Relaxed structures: Fm-3m Al(110) on I4/mmm Bi2O2Se(103)

6 cells of Al(110) on 2 of Bi2O2Se(103), with [001] along [010]; the film is strained by +0.1% and −2.3% in the plane and +1.5% along its normal. The learned potential PET-MAD placed the film on the substrate, for up to three pairs of terminations. DFT then relaxed up to 6 Å on each side of the interface, with the rest of the substrate held and the rest of the film rigid, and the same atoms of each slab alone.

The strained slab of Fm-3m Al(110) alone (Al54), relaxed in r2SCAN+rVV10:
54
Lattice="3.8845 0 0 0 16.8887 0 0 0 25.6" pbc="T T F"
Al 2.949 0.249 7.177
Al 2.949 3.065 7.177
Al 2.949 5.879 7.177
Al 2.949 8.694 7.177
Al 2.949 11.509 7.177
Al 2.949 14.324 7.177
Al 1.007 1.658 8.515
Al 1.007 4.473 8.515
Al 1.007 7.288 8.515
Al 1.007 10.102 8.515
Al 1.007 12.917 8.515
Al 1.006 15.732 8.515
Al 2.949 0.252 9.966
Al 2.949 3.066 9.966
Al 2.949 5.881 9.966
Al 2.949 8.696 9.966
Al 2.949 11.511 9.966
Al 2.949 14.325 9.966
Al 1.007 1.661 11.369
Al 1.007 4.476 11.369
Al 1.007 7.29 11.369
Al 1.007 10.105 11.369
Al 1.007 12.92 11.369
Al 1.007 15.735 11.369
Al 2.949 0.257 12.795
Al 2.949 3.071 12.795
Al 2.949 5.886 12.795
Al 2.949 8.701 12.795
Al 2.949 11.516 12.795
Al 2.949 14.33 12.795
Al 1.005 1.661 14.246
Al 1.005 4.476 14.246
Al 1.005 7.29 14.246
Al 1.005 10.105 14.246
Al 1.005 12.92 14.246
Al 1.005 15.735 14.246
Al 2.95 0.25 15.642
Al 2.95 3.065 15.642
Al 2.95 5.88 15.642
Al 2.95 8.694 15.642
Al 2.95 11.509 15.642
Al 2.95 14.324 15.642
Al 1.008 1.652 17.115
Al 1.008 4.467 17.115
Al 1.008 7.282 17.115
Al 1.008 10.096 17.115
Al 1.008 12.911 17.115
Al 1.008 15.726 17.115
Al 2.95 0.243 18.47
Al 2.95 3.058 18.47
Al 2.95 5.872 18.47
Al 2.95 8.687 18.47
Al 2.95 11.502 18.47
Al 2.95 14.317 18.47
